Relaxed structures: P-3m1 CaZn2P2(0001) on Fm-3m Xe(111)

9 cells of CaZn2P2(0001) on 7 of Xe(111), with [2-1-10] along [2-31]; the film is strained by −4.7% and −4.7% in the plane and +2.8% along its normal. The learned potential PET-MAD placed the film on the substrate, for up to three pairs of terminations. DFT then relaxed up to 6 Å on each side of the interface, with the rest of the substrate held and the rest of the film rigid, and the same atoms of each slab alone.

The interface (36 Ca, 72 P, 42 Xe and 72 Zn atoms), relaxed in r2SCAN+rVV10:
222
Lattice="-2.1641 11.2449 0 -8.6563 -7.4966 0 0 0 60.48" pbc="T T F"
Xe -8.665 -2.508 6.72
Xe -4.337 -2.508 6.72
Xe -6.501 1.241 6.72
Xe -2.173 1.241 6.72
Xe -8.665 4.989 6.72
Xe -4.337 4.989 6.72
Xe -2.173 8.737 6.72
Xe -8.668 -4.999 10.333
Xe -6.504 -1.25 10.333
Xe -2.176 -1.25 10.333
Xe -8.668 2.498 10.333
Xe -4.34 2.498 10.333
Xe -6.504 6.246 10.333
Xe -2.176 6.246 10.333
Xe -6.492 -3.748 13.943
Xe -8.656 0 13.943
Xe -4.328 0 13.943
Xe 0 0 13.943
Xe -6.492 3.748 13.943
Xe -2.164 3.748 13.943
Xe -4.328 7.497 13.943
Xe -8.656 -2.499 17.477
Xe -4.328 -2.499 17.477
Xe -6.492 1.249 17.477
Xe -2.164 1.249 17.477
Xe -8.656 4.998 17.477
Xe -4.328 4.998 17.477
Xe -2.164 8.746 17.477
Xe -8.622 -5.04 21.032
Xe -4.325 2.461 21.039
Xe -6.489 -1.296 21.077
Xe -2.151 -1.273 21.053
Xe -8.659 2.443 21.05
Xe -6.507 6.196 21.066
Xe -2.156 6.213 21.054
Xe -2.131 3.701 24.516
Xe -6.475 3.611 24.634
Xe -4.364 7.435 24.633
Xe -6.481 -3.748 24.674
Xe -4.254 -0.081 24.653
Xe -8.673 -0.027 24.663
Xe -10.74 3.717 24.653
Zn -8.64 -3.486 28.113
Zn -5.753 -0.978 28.099
Zn -9.354 0.263 28.086
Zn -2.872 1.518 28.114
Zn -6.475 2.775 28.088
Zn -10.09 4.011 28.086
Zn -3.586 5.265 28.114
Zn -7.2 6.513 28.099
Zn -4.308 9.009 28.097
P -4.311 -2.649 28.539
P -8.639 2.35 28.544
P -7.199 -5.156 28.561
P -7.914 -1.406 28.562
P -1.435 -0.152 28.565
P -5.038 1.106 28.565
P -2.147 3.597 28.585
P -5.75 4.856 28.567
P -2.86 7.346 28.563
Ca -6.473 -3.068 30.482
Ca -3.594 -0.567 30.483
Ca -7.2 0.685 30.479
Ca -0.703 1.928 30.488
Ca -4.315 3.183 30.489
Ca -7.918 4.428 30.479
Ca -1.423 5.683 30.488
Ca -5.031 6.934 30.483
Ca -2.144 9.43 30.479
P -8.638 -3.482 32.311
P -5.755 -0.983 32.309
P -9.36 0.268 32.31
P -2.869 1.516 32.311
P -6.476 2.765 32.311
P -10.081 4.014 32.31
P -3.59 5.265 32.311
P -7.196 6.513 32.309
P -4.31 9.014 32.309
Zn -7.197 -5.148 33.073
Zn -4.311 -2.649 33.073
Zn -7.918 -1.399 33.073
Zn -1.426 -0.15 33.073
Zn -5.032 1.1 33.073
Zn -8.639 2.349 33.073
Zn -2.147 3.598 33.073
Zn -5.754 4.848 33.073
Zn -2.869 7.347 33.073
Zn -8.637 -3.481 34.842
Zn -5.751 -0.982 34.842
Zn -9.358 0.267 34.842
Zn -2.866 1.517 34.842
Zn -6.473 2.766 34.842
Zn -10.079 4.016 34.842
Zn -3.587 5.265 34.842
Zn -7.194 6.514 34.842
Zn -4.308 9.013 34.842
P -7.194 -5.147 35.614
P -4.309 -2.648 35.614
P -7.915 -1.399 35.614
P -1.423 -0.149 35.614
P -5.03 1.1 35.614
P -8.637 2.35 35.614
P -2.144 3.599 35.614
P -5.751 4.848 35.614
P -2.866 7.347 35.614
Ca -6.474 -3.065 37.446
Ca -3.589 -0.566 37.446
Ca -7.196 0.683 37.446
Ca -0.703 1.933 37.446
Ca -4.31 3.182 37.446
Ca -7.917 4.431 37.446
Ca -1.425 5.681 37.446
Ca -5.032 6.93 37.446
Ca -2.146 9.429 37.446
P -8.639 -3.481 39.279
P -5.754 -0.983 39.279
P -9.361 0.267 39.279
P -2.869 1.516 39.279
P -6.475 2.766 39.279
P -10.082 4.015 39.279
P -3.59 5.265 39.279
P -7.197 6.514 39.279
P -4.311 9.013 39.279
Zn -7.197 -5.148 40.05
Zn -4.311 -2.649 40.05
Zn -7.918 -1.399 40.05
Zn -1.426 -0.15 40.05
Zn -5.032 1.1 40.05
Zn -8.639 2.349 40.05
Zn -2.147 3.598 40.05
Zn -5.754 4.848 40.05
Zn -2.869 7.347 40.05
Zn -8.637 -3.481 41.819
Zn -5.751 -0.982 41.819
Zn -9.358 0.267 41.819
Zn -2.866 1.517 41.819
Zn -6.473 2.766 41.819
Zn -10.079 4.016 41.819
Zn -3.587 5.265 41.819
Zn -7.194 6.514 41.819
Zn -4.308 9.013 41.819
P -7.194 -5.147 42.591
P -4.309 -2.648 42.591
P -7.915 -1.399 42.591
P -1.423 -0.149 42.591
P -5.03 1.1 42.591
P -8.637 2.35 42.591
P -2.144 3.599 42.591
P -5.751 4.848 42.591
P -2.866 7.347 42.591
Ca -6.474 -3.065 44.422
Ca -3.589 -0.566 44.422
Ca -7.196 0.683 44.422
Ca -0.703 1.933 44.422
Ca -4.31 3.182 44.422
Ca -7.917 4.431 44.422
Ca -1.425 5.681 44.422
Ca -5.032 6.93 44.422
Ca -2.146 9.429 44.422
P -8.639 -3.481 46.256
P -5.754 -0.983 46.256
P -9.361 0.267 46.256
P -2.869 1.516 46.256
P -6.475 2.766 46.256
P -10.082 4.015 46.256
P -3.59 5.265 46.256
P -7.197 6.514 46.256
P -4.311 9.013 46.256
Zn -7.197 -5.148 47.026
Zn -4.311 -2.649 47.026
Zn -7.918 -1.399 47.026
Zn -1.426 -0.15 47.026
Zn -5.032 1.1 47.026
Zn -8.639 2.349 47.026
Zn -2.147 3.598 47.026
Zn -5.754 4.848 47.026
Zn -2.869 7.347 47.026
Zn -8.637 -3.481 48.796
Zn -5.751 -0.982 48.796
Zn -9.358 0.267 48.796
Zn -2.866 1.517 48.796
Zn -6.473 2.766 48.796
Zn -10.079 4.016 48.796
Zn -3.587 5.265 48.796
Zn -7.194 6.514 48.796
Zn -4.308 9.013 48.796
P -7.194 -5.148 49.559
P -4.309 -2.649 49.559
P -7.916 -1.4 49.559
P -1.423 -0.15 49.559
P -5.03 1.099 49.559
P -8.637 2.349 49.559
P -2.145 3.598 49.559
P -5.752 4.847 49.559
P -2.866 7.346 49.559
Ca -6.474 -3.067 51.375
Ca -3.589 -0.568 51.375
Ca -7.196 0.682 51.375
Ca -0.703 1.931 51.375
Ca -4.31 3.18 51.375
Ca -7.917 4.43 51.375
Ca -1.425 5.679 51.375
Ca -5.032 6.929 51.375
Ca -2.146 9.428 51.375
P -8.639 -3.483 53.324
P -5.753 -0.984 53.324
P -9.36 0.265 53.324
P -2.868 1.515 53.324
P -6.475 2.764 53.324
P -10.082 4.014 53.324
P -3.589 5.263 53.324
P -7.196 6.513 53.324
P -4.311 9.011 53.324
Zn -7.196 -5.149 53.76
Zn -4.311 -2.65 53.76
Zn -7.918 -1.401 53.76
Zn -1.425 -0.152 53.76
Zn -5.032 1.098 53.76
Zn -8.639 2.347 53.76
Zn -2.147 3.597 53.76
Zn -5.753 4.846 53.76
Zn -2.868 7.345 53.76

The strained slab of P-3m1 CaZn2P2(0001) alone (36 Ca, 72 P and 72 Zn atoms), relaxed in r2SCAN+rVV10:
180
Lattice="-2.1641 11.2449 0 -8.6563 -7.4966 0 0 0 40.32" pbc="T T F"
Zn -8.637 -3.483 7.335
Zn -5.752 -0.984 7.335
Zn -9.359 0.265 7.335
Zn -2.867 1.515 7.335
Zn -6.473 2.764 7.335
Zn -10.08 4.014 7.335
Zn -3.588 5.263 7.335
Zn -7.195 6.512 7.335
Zn -4.309 9.011 7.335
P -7.195 -5.149 7.784
P -4.309 -2.65 7.782
P -7.916 -1.4 7.783
P -1.424 -0.151 7.783
P -5.031 1.098 7.784
P -8.637 2.348 7.782
P -2.145 3.597 7.782
P -5.752 4.847 7.784
P -2.867 7.345 7.784
Ca -6.473 -3.066 9.708
Ca -3.588 -0.567 9.707
Ca -7.195 0.682 9.708
Ca -0.703 1.932 9.707
Ca -4.309 3.181 9.708
Ca -7.916 4.43 9.708
Ca -1.424 5.68 9.709
Ca -5.031 6.93 9.707
Ca -2.145 9.428 9.708
P -8.637 -3.482 11.534
P -5.751 -0.983 11.534
P -9.359 0.266 11.534
P -2.866 1.516 11.534
P -6.473 2.765 11.534
P -10.079 4.014 11.534
P -3.587 5.264 11.534
P -7.194 6.513 11.534
P -4.309 9.012 11.534
Zn -7.195 -5.149 12.299
Zn -4.309 -2.65 12.299
Zn -7.916 -1.4 12.299
Zn -1.424 -0.151 12.299
Zn -5.031 1.099 12.299
Zn -8.637 2.348 12.299
Zn -2.145 3.598 12.299
Zn -5.752 4.847 12.299
Zn -2.867 7.346 12.299
Zn -8.635 -3.482 14.068
Zn -5.749 -0.983 14.068
Zn -9.356 0.267 14.068
Zn -2.864 1.516 14.068
Zn -6.471 2.765 14.068
Zn -10.078 4.015 14.068
Zn -3.585 5.264 14.068
Zn -7.192 6.514 14.068
Zn -4.307 9.013 14.068
P -7.192 -5.148 14.839
P -4.307 -2.649 14.839
P -7.914 -1.4 14.839
P -1.421 -0.15 14.839
P -5.028 1.099 14.839
P -8.635 2.349 14.839
P -2.143 3.598 14.839
P -5.75 4.848 14.839
P -2.864 7.346 14.839
Ca -6.472 -3.066 16.671
Ca -3.587 -0.567 16.671
Ca -7.194 0.682 16.671
Ca -0.702 1.932 16.671
Ca -4.308 3.181 16.671
Ca -7.915 4.431 16.671
Ca -1.423 5.68 16.671
Ca -5.03 6.93 16.671
Ca -2.144 9.428 16.671
P -8.637 -3.482 18.505
P -5.752 -0.983 18.505
P -9.359 0.266 18.505
P -2.867 1.516 18.505
P -6.473 2.765 18.505
P -10.08 4.014 18.505
P -3.588 5.264 18.505
P -7.195 6.513 18.505
P -4.309 9.012 18.505
Zn -7.195 -5.149 19.275
Zn -4.309 -2.65 19.275
Zn -7.916 -1.4 19.275
Zn -1.424 -0.151 19.275
Zn -5.031 1.099 19.275
Zn -8.637 2.348 19.275
Zn -2.145 3.598 19.275
Zn -5.752 4.847 19.275
Zn -2.867 7.346 19.275
Zn -8.635 -3.482 21.044
Zn -5.749 -0.983 21.044
Zn -9.356 0.267 21.044
Zn -2.864 1.516 21.044
Zn -6.471 2.765 21.044
Zn -10.078 4.015 21.044
Zn -3.585 5.264 21.044
Zn -7.192 6.514 21.044
Zn -4.307 9.013 21.044
P -7.192 -5.148 21.816
P -4.307 -2.649 21.816
P -7.914 -1.4 21.816
P -1.421 -0.15 21.816
P -5.028 1.099 21.816
P -8.635 2.349 21.816
P -2.143 3.598 21.816
P -5.75 4.848 21.816
P -2.864 7.346 21.816
Ca -6.472 -3.066 23.648
Ca -3.587 -0.567 23.648
Ca -7.194 0.682 23.648
Ca -0.702 1.932 23.648
Ca -4.308 3.181 23.648
Ca -7.915 4.431 23.648
Ca -1.423 5.68 23.648
Ca -5.03 6.93 23.648
Ca -2.144 9.428 23.648
P -8.637 -3.482 25.482
P -5.752 -0.983 25.482
P -9.359 0.266 25.482
P -2.867 1.516 25.482
P -6.473 2.765 25.482
P -10.08 4.014 25.482
P -3.588 5.264 25.482
P -7.195 6.513 25.482
P -4.309 9.012 25.482
Zn -7.195 -5.149 26.252
Zn -4.309 -2.65 26.252
Zn -7.916 -1.4 26.252
Zn -1.424 -0.151 26.252
Zn -5.031 1.099 26.252
Zn -8.637 2.348 26.252
Zn -2.145 3.598 26.252
Zn -5.752 4.847 26.252
Zn -2.867 7.346 26.252
Zn -8.635 -3.482 28.021
Zn -5.749 -0.983 28.021
Zn -9.356 0.267 28.021
Zn -2.864 1.516 28.021
Zn -6.471 2.765 28.021
Zn -10.078 4.015 28.021
Zn -3.585 5.264 28.021
Zn -7.192 6.514 28.021
Zn -4.307 9.013 28.021
P -7.193 -5.149 28.785
P -4.307 -2.65 28.785
P -7.914 -1.401 28.785
P -1.422 -0.151 28.785
P -5.029 1.098 28.785
P -8.635 2.348 28.785
P -2.143 3.597 28.785
P -5.75 4.847 28.785
P -2.865 7.345 28.785
Ca -6.473 -3.067 30.601
Ca -3.587 -0.569 30.601
Ca -7.194 0.681 30.601
Ca -0.702 1.93 30.601
Ca -4.308 3.18 30.601
Ca -7.915 4.429 30.601
Ca -1.423 5.679 30.601
Ca -5.03 6.928 30.601
Ca -2.144 9.427 30.601
P -8.637 -3.484 32.55
P -5.752 -0.985 32.55
P -9.358 0.265 32.55
P -2.866 1.514 32.55
P -6.473 2.763 32.55
P -10.08 4.013 32.55
P -3.587 5.262 32.55
P -7.194 6.512 32.55
P -4.309 9.011 32.55
Zn -7.194 -5.15 32.985
Zn -4.309 -2.651 32.985
Zn -7.916 -1.402 32.985
Zn -1.424 -0.152 32.985
Zn -5.03 1.097 32.985
Zn -8.637 2.346 32.985
Zn -2.145 3.596 32.985
Zn -5.752 4.845 32.985
Zn -2.866 7.344 32.985
